Relaxed structures from a DFT study of Si on In's site at the In core of the 30° Shockley partial in InP (F-43m)

They can include metastable forms and reference structures, such as a clean host or a free molecule. Learned potentials proposed many of the starting structures, and made any amorphous part.

The defect in the dipole's cell (In287P288Si, charge +1), relaxed in r2SCAN:
576
Lattice="22.3452 -20.4671 0.9988 21.172 20.4671 -0.9253 0 0 16.707" pbc="T T T"
P 13.006 9.795 -0.407
In 27.544 7.221 -0.253
P 27.514 9.775 -0.254
In 15.43 10.649 -0.283
In 29.911 10.635 -0.337
P 15.456 13.217 -0.263
P 17.893 6.392 -0.228
P 25.141 6.375 -0.196
In 20.313 7.229 -0.192
P 20.283 9.785 -0.206
In 22.697 10.629 -0.201
P 22.698 13.186 -0.159
In 25.105 14.035 -0.194
In 17.886 14.05 -0.174
In 25.214 3.822 -0.136
P 17.953 16.611 -0.08
P 25.128 16.59 -0.108
In 20.38 17.474 -0.055
In 15.86 0.442 0.035
In 22.945 0.415 0.022
P 13.523 -0.481 0.142
In 28.013 -2.971 0.232
In 13.55 -3.037 0.296
P 32.99 -3.731 0.365
In 11.178 -6.571 0.488
In 32.951 -6.32 0.478
P 11.228 -4.055 0.498
P 8.74 -7.291 0.624
In 6.347 -3.011 0.744
In 35.426 -2.926 0.86
P 6.388 -0.446 0.878
In 4.054 0.467 1
P 42.92 -0.432 1.095
In 40.517 0.427 1.157
P 35.619 -0.402 1.318
P 4.405 3.002 1.251
In 6.858 3.833 1.309
P 6.921 6.39 1.422
In 35.926 3.9 1.537
P 9.974 -0.64 1.637
P 35.972 6.445 1.567
In 9.359 7.207 1.616
P 11.892 2.921 1.719
P 33.531 3.11 1.697
In 31.164 7.247 1.684
P 31.141 9.798 1.721
In 11.793 10.674 1.662
In 14.302 3.828 1.844
P 14.243 6.386 1.762
P 28.77 6.378 1.82
In 16.666 7.238 1.848
P 16.648 9.799 1.818
In 26.312 10.626 1.842
P 26.434 2.966 1.948
In 28.83 3.822 1.886
P 21.524 6.378 1.903
In 23.935 7.224 1.895
P 23.904 9.78 1.885
In 19.071 10.639 1.879
P 19.085 13.199 1.918
P 26.306 13.181 1.879
In 21.502 14.048 1.937
P 31.28 -0.459 1.968
In 26.608 0.415 2.05
P 19.184 2.978 1.953
In 21.597 3.823 1.967
P 21.557 16.607 2.031
In 23.971 17.469 2.004
P 24.202 -0.438 2.097
In 12.244 0.409 2.145
In 19.352 0.428 2.134
P 16.951 -0.427 2.185
P 19.517 -17.483 2.303
In 21.929 -16.62 2.254
P 22.002 -14.062 2.338
In 24.42 -13.211 2.344
In 22.001 -6.389 2.339
P 21.937 -3.834 2.26
In 17.104 -2.981 2.299
In 24.351 -2.99 2.265
In 17.205 -13.187 2.406
P 24.445 -10.652 2.373
P 17.205 -10.635 2.43
In 19.614 -9.79 2.379
In 26.866 -9.808 2.417
P 19.588 -7.235 2.359
P 26.858 -7.248 2.384
In 14.754 -6.408 2.449
P 14.711 -3.851 2.41
P 29.238 -3.84 2.353
In 31.655 -2.96 2.39
In 33.515 0.651 2.359
In 29.279 -6.398 2.459
In 9.963 -3.106 2.481
P 31.726 -10.683 2.559
In 12.378 -9.828 2.567
P 12.359 -7.278 2.61
P 34.162 -7.214 2.596
In 7.536 -6.442 2.722
In 36.597 -6.399 2.829
P 7.56 -3.89 2.782
In 7.82 0.427 2.808
P 36.658 -3.839 2.928
In 39.103 -3.007 3.025
P 2.951 -0.437 3.103
In 0.558 0.435 3.161
P 39.363 -0.459 3.252
In 36.981 0.38 3.384
P 8.133 2.927 3.381
P 37.097 2.962 3.583
In 10.591 3.724 3.746
P 10.583 6.309 3.727
In 34.777 7.274 3.672
In 32.379 3.983 3.811
P 32.351 6.507 3.795
In 12.999 7.214 3.832
P 13.004 9.789 3.77
In 29.936 10.635 3.826
P 17.885 6.381 3.949
In 27.563 7.231 3.913
P 27.53 9.786 3.917
In 15.429 10.64 3.902
P 15.452 13.204 3.931
P 15.527 2.971 3.969
P 30.039 2.962 3.959
In 17.952 3.822 4.024
In 25.224 3.819 4.033
P 25.158 6.376 3.975
In 20.306 7.226 3.985
P 20.284 9.785 3.968
In 22.699 10.635 3.975
P 22.712 13.196 4.014
In 17.878 14.044 4.013
In 25.122 14.052 3.981
In 30.121 0.385 4.096
P 22.822 2.97 4.06
P 17.937 16.602 4.122
P 25.186 16.614 4.064
In 20.359 17.465 4.133
P 27.737 -0.456 4.19
P 20.598 -0.434 4.204
In 15.664 0.426 4.236
In 22.996 0.419 4.182
P 23.121 -17.476 4.341
In 25.545 -16.615 4.345
In 20.726 -2.986 4.344
In 18.317 -16.624 4.405
P 25.625 -14.057 4.436
In 20.799 -13.207 4.434
P 23.209 -7.243 4.436
P 18.324 -3.838 4.38
P 25.566 -3.848 4.375
In 27.984 -2.999 4.414
P 13.224 -0.437 4.37
P 18.391 -14.064 4.479
In 28.051 -13.212 4.502
P 20.814 -10.648 4.465
P 28.09 -10.649 4.517
In 16.006 -9.796 4.53
In 23.229 -9.801 4.458
P 15.979 -7.246 4.521
In 18.382 -6.392 4.45
In 25.628 -6.404 4.461
P 32.989 -3.732 4.538
In 13.478 -2.988 4.477
P 13.606 -10.653 4.626
In 30.517 -9.8 4.628
P 30.532 -7.226 4.566
In 11.117 -6.366 4.672
In 32.951 -6.318 4.656
P 11.06 -3.774 4.691
P 8.739 -7.276 4.795
In 6.432 -3.003 4.911
In 35.451 -2.971 5.027
P 6.725 -0.441 5.001
In 4.276 0.425 5.14
In 33.588 0.65 5.152
P 42.867 -0.443 5.304
In 40.479 0.429 5.392
P 4.44 2.98 5.416
P 35.828 -0.473 5.512
In 6.88 3.813 5.466
P 6.93 6.376 5.585
In 35.951 3.901 5.685
P 35.981 6.446 5.746
In 9.362 7.203 5.785
In 11.793 10.672 5.837
P 11.84 2.886 5.926
P 33.567 3.1 5.871
P 14.229 6.361 5.943
In 31.147 7.285 5.908
P 31.135 9.828 5.917
In 14.273 3.796 6.032
In 28.817 3.83 6.026
P 28.762 6.387 6
In 16.655 7.221 6.025
P 16.646 9.784 5.998
In 26.313 10.619 6.013
P 19.192 2.978 6.124
P 26.424 2.967 6.129
In 21.604 3.821 6.139
P 21.529 6.377 6.075
In 23.94 7.22 6.062
P 23.904 9.776 6.057
In 19.069 10.628 6.056
P 19.091 13.188 6.094
P 26.3 13.173 6.058
In 21.507 14.045 6.11
P 31.464 -0.388 6.178
P 21.569 16.604 6.2
In 23.98 17.477 6.163
P 16.976 -0.435 6.281
P 24.163 -0.445 6.302
In 19.373 0.427 6.266
In 26.554 0.414 6.273
In 21.92 -16.616 6.437
P 21.928 -3.838 6.448
In 24.339 -2.996 6.448
P 19.508 -17.48 6.485
P 21.999 -14.059 6.517
In 24.414 -13.201 6.523
P 24.445 -10.643 6.55
P 19.584 -7.235 6.544
In 21.996 -6.393 6.521
P 14.714 -3.856 6.537
P 29.256 -3.822 6.525
In 17.106 -2.987 6.455
In 17.211 -13.185 6.58
P 17.206 -10.633 6.615
In 19.614 -9.79 6.56
In 26.868 -9.801 6.597
P 26.865 -7.24 6.561
In 14.761 -6.411 6.608
In 29.287 -6.385 6.632
In 31.674 -2.914 6.56
In 12.103 0.401 6.565
P 31.727 -10.688 6.734
In 12.378 -9.824 6.706
P 12.363 -7.277 6.702
P 34.159 -7.219 6.774
In 7.532 -6.463 6.905
In 9.927 -3.106 6.919
In 36.591 -6.401 7.021
P 7.529 -3.914 6.999
P 36.637 -3.84 7.138
In 39.077 -2.992 7.216
P 2.991 -0.427 7.199
In 7.676 0.443 7.233
In 0.593 0.435 7.293
P 39.279 -0.438 7.484
In 36.888 0.463 7.64
P 8.088 2.963 7.583
P 9.93 -0.632 7.743
P 37.095 3.013 7.771
In 34.764 7.285 7.843
In 10.559 3.743 7.943
P 10.574 6.323 7.907
P 13.006 9.791 7.945
In 32.368 3.884 7.966
P 32.363 6.438 7.973
In 12.996 7.216 8.009
In 29.914 10.632 8.017
P 15.556 2.976 8.141
P 30 3.001 8.131
P 17.894 6.391 8.124
In 27.548 7.222 8.093
P 20.285 9.783 8.146
P 27.515 9.775 8.097
In 15.432 10.638 8.081
In 22.699 10.628 8.149
P 15.461 13.204 8.112
In 30.196 0.46 8.215
P 22.812 2.967 8.241
In 17.969 3.838 8.195
In 25.215 3.819 8.212
P 25.144 6.373 8.155
In 20.314 7.228 8.158
P 22.7 13.184 8.192
In 17.889 14.044 8.185
In 25.107 14.033 8.156
P 25.13 16.589 8.243
P 17.958 16.604 8.284
In 20.384 17.47 8.305
P 20.545 -0.43 8.393
P 27.807 -0.436 8.35
In 15.862 0.442 8.386
In 22.951 0.414 8.377
P 23.135 -17.477 8.508
In 25.56 -16.617 8.504
In 20.706 -2.983 8.524
P 13.524 -0.481 8.494
In 18.331 -16.617 8.592
P 25.63 -14.059 8.603
In 20.803 -13.204 8.614
P 20.82 -10.646 8.643
In 23.233 -9.798 8.638
P 23.216 -7.24 8.613
In 18.367 -6.387 8.63
In 25.634 -6.397 8.636
P 18.299 -3.831 8.561
P 25.576 -3.839 8.55
In 13.551 -3.036 8.649
In 27.992 -2.984 8.58
P 18.394 -14.058 8.658
In 28.059 -13.225 8.67
P 28.09 -10.659 8.692
In 15.989 -9.792 8.708
P 15.959 -7.237 8.703
P 30.526 -7.232 8.741
P 32.966 -3.744 8.715
P 13.578 -10.629 8.804
In 30.516 -9.807 8.803
In 11.179 -6.57 8.842
In 32.944 -6.328 8.832
P 11.229 -4.054 8.851
P 8.742 -7.293 8.978
In 6.348 -3.013 9.094
In 35.399 -2.935 9.212
P 6.39 -0.448 9.231
In 4.056 0.467 9.354
P 42.933 -0.438 9.471
In 40.534 0.422 9.547
P 4.406 3.002 9.605
P 35.576 -0.396 9.688
In 6.859 3.832 9.663
P 6.921 6.39 9.777
In 35.938 3.9 9.878
P 35.972 6.444 9.916
P 9.975 -0.64 9.987
In 9.359 7.206 9.971
In 11.796 10.67 10.014
P 11.892 2.921 10.072
P 33.538 3.112 10.074
P 14.244 6.385 10.115
In 31.152 7.27 10.065
P 31.137 9.817 10.092
In 14.302 3.827 10.196
In 28.809 3.841 10.227
P 28.761 6.394 10.18
In 16.668 7.232 10.203
In 23.935 7.224 10.243
P 16.653 9.792 10.177
P 23.904 9.78 10.236
In 19.075 10.633 10.233
In 26.312 10.627 10.192
P 26.307 13.182 10.231
P 19.183 2.977 10.305
P 26.423 2.969 10.308
In 21.595 3.823 10.318
P 21.524 6.378 10.255
P 19.093 13.192 10.274
In 21.508 14.044 10.291
P 31.279 -0.455 10.359
In 26.593 0.418 10.429
P 21.566 16.602 10.387
In 23.978 17.467 10.358
P 16.95 -0.427 10.538
P 24.193 -0.439 10.466
In 12.245 0.409 10.497
In 19.351 0.428 10.486
In 21.94 -16.619 10.61
P 21.935 -3.835 10.617
In 24.348 -2.991 10.624
P 19.53 -17.486 10.659
P 22.004 -14.062 10.695
In 24.421 -13.211 10.699
P 24.444 -10.652 10.728
In 19.614 -9.791 10.732
P 19.588 -7.235 10.714
P 26.855 -7.248 10.738
In 22 -6.39 10.694
P 29.225 -3.842 10.703
In 17.105 -2.98 10.654
In 31.638 -2.967 10.735
In 17.207 -13.188 10.754
P 17.205 -10.636 10.783
In 26.865 -9.809 10.771
In 14.755 -6.405 10.804
In 29.276 -6.402 10.807
P 14.711 -3.849 10.764
In 9.964 -3.105 10.834
In 33.486 0.67 10.761
P 31.727 -10.684 10.915
In 12.377 -9.822 10.924
P 34.165 -7.219 10.946
P 12.359 -7.273 10.967
In 7.536 -6.441 11.073
P 7.561 -3.889 11.134
In 36.592 -6.385 11.189
In 7.823 0.427 11.16
P 36.643 -3.813 11.292
In 39.101 -3.012 11.38
P 2.964 -0.439 11.461
In 0.576 0.436 11.524
P 39.319 -0.459 11.631
In 36.939 0.395 11.734
P 8.134 2.928 11.734
P 37.12 2.964 11.918
In 34.778 7.268 12.02
In 10.593 3.725 12.1
P 10.585 6.31 12.082
P 13.006 9.79 12.124
In 32.363 3.973 12.156
P 32.354 6.493 12.167
In 13.001 7.214 12.186
In 29.928 10.65 12.189
P 15.526 2.971 12.323
P 30.019 2.99 12.309
P 17.887 6.378 12.304
P 25.149 6.381 12.331
In 20.306 7.224 12.338
In 27.55 7.242 12.269
P 20.286 9.782 12.323
P 27.524 9.795 12.273
In 15.43 10.643 12.255
In 22.701 10.633 12.328
P 15.455 13.211 12.282
In 25.125 14.05 12.334
P 22.813 2.971 12.415
In 17.953 3.82 12.379
In 25.211 3.827 12.387
P 22.715 13.193 12.369
In 17.884 14.042 12.365
P 25.19 16.612 12.418
In 22.982 0.42 12.542
In 30.132 0.428 12.45
P 17.944 16.601 12.471
In 20.366 17.463 12.484
P 20.588 -0.436 12.561
P 27.762 -0.442 12.565
In 15.662 0.426 12.589
P 23.129 -17.474 12.698
In 25.552 -16.612 12.7
P 18.321 -3.841 12.735
P 25.576 -3.839 12.733
In 20.723 -2.988 12.7
P 13.222 -0.436 12.723
In 18.343 -16.618 12.756
P 18.39 -14.061 12.831
P 25.628 -14.054 12.792
In 20.801 -13.203 12.789
P 20.815 -10.645 12.82
In 23.231 -9.796 12.813
P 23.214 -7.238 12.791
In 18.38 -6.395 12.805
In 25.634 -6.396 12.817
In 13.477 -2.987 12.831
In 27.994 -2.988 12.77
In 28.054 -13.208 12.857
P 28.091 -10.645 12.871
In 16.004 -9.801 12.883
P 15.978 -7.25 12.876
P 30.531 -7.221 12.917
P 32.975 -3.75 12.871
P 13.603 -10.66 12.981
In 30.517 -9.798 12.983
In 11.116 -6.362 13.028
In 32.952 -6.337 13.007
P 11.059 -3.77 13.045
P 8.736 -7.264 13.154
In 6.435 -3.002 13.264
In 35.391 -2.926 13.361
P 6.733 -0.441 13.355
In 4.287 0.427 13.496
Si 33.561 0.701 13.485
P 42.865 -0.443 13.654
In 40.481 0.438 13.74
P 35.56 -0.334 13.85
P 4.444 2.982 13.771
In 6.884 3.816 13.82
P 6.934 6.38 13.939
In 35.958 3.847 14.014
P 35.953 6.397 14.094
In 9.365 7.207 14.139
P 33.572 2.896 14.156
In 11.798 10.675 14.191
P 11.841 2.887 14.28
P 14.23 6.362 14.298
In 31.139 7.289 14.263
P 16.648 9.784 14.349
P 31.132 9.829 14.271
P 31.674 -0.282 14.441
In 14.273 3.796 14.386
In 28.797 3.846 14.379
P 21.525 6.377 14.431
P 28.753 6.398 14.354
In 16.656 7.221 14.379
In 23.935 7.223 14.42
P 23.902 9.778 14.414
In 19.071 10.628 14.409
In 26.309 10.621 14.372
P 19.094 13.188 14.447
P 26.299 13.175 14.415
P 19.19 2.977 14.48
P 26.412 2.972 14.481
In 21.6 3.823 14.496
In 21.51 14.044 14.463
In 23.983 17.477 14.516
P 16.971 -0.436 14.635
In 19.366 0.427 14.621
In 26.545 0.421 14.63
P 21.572 16.603 14.552
P 24.159 -0.444 14.655
P 19.516 -17.474 14.841
In 21.929 -16.609 14.792
P 21.93 -3.84 14.803
In 17.103 -2.989 14.81
In 24.342 -2.995 14.805
P 22.004 -14.051 14.871
In 17.191 -13.211 14.932
In 24.42 -13.191 14.877
P 24.456 -10.631 14.904
In 19.605 -9.8 14.913
P 19.581 -7.243 14.898
P 26.889 -7.212 14.914
In 21.994 -6.396 14.876
P 14.712 -3.859 14.89
P 29.308 -3.76 14.878
In 31.747 -2.875 14.909
In 12.103 0.402 14.92
P 17.195 -10.654 14.968
In 26.88 -9.78 14.951
In 14.76 -6.413 14.962
In 29.316 -6.344 14.987
P 31.731 -10.682 15.087
In 12.377 -9.827 15.06
P 12.362 -7.28 15.055
P 34.164 -7.213 15.126
In 7.529 -6.456 15.263
In 9.927 -3.104 15.275
In 36.588 -6.367 15.353
P 7.528 -3.909 15.356
P 36.627 -3.79 15.452
P 2.995 -0.427 15.549
In 39.081 -2.982 15.555
In 0.599 0.437 15.639
In 7.678 0.445 15.589
P 39.224 -0.423 15.794
P 8.089 2.964 15.937
In 36.831 0.485 15.975
P 9.93 -0.63 16.1
P 37.085 3.025 16.125
In 34.765 7.269 16.197
In 10.56 3.745 16.297
In 32.385 3.823 16.293
P 10.575 6.325 16.26
P 32.375 6.386 16.287
In 12.997 7.22 16.363
In 30.257 0.472 16.539
P 15.555 2.976 16.496
P 30 3.001 16.464
P 22.811 2.967 16.596
In 17.968 3.839 16.551
P 20.541 -0.432 16.746
P 27.851 -0.424 16.669
P 23.137 -17.474 16.863
In 18.328 -16.61 16.943
In 25.561 -16.613 16.858
P 18.298 -3.834 16.913
P 25.594 -3.83 16.901
In 20.705 -2.984 16.877
P 18.389 -14.055 17.012
P 25.632 -14.056 16.956
In 20.8 -13.201 16.966
In 28.061 -13.22 17.022
P 28.094 -10.652 17.044
P 20.821 -10.644 16.996
In 23.236 -9.793 16.99
P 23.224 -7.235 16.965
In 18.365 -6.391 16.983
In 25.643 -6.388 16.989
In 15.986 -9.8 17.06
P 15.957 -7.244 17.055
P 30.533 -7.22 17.096
P 13.576 -10.644 17.153
In 30.519 -9.798 17.155
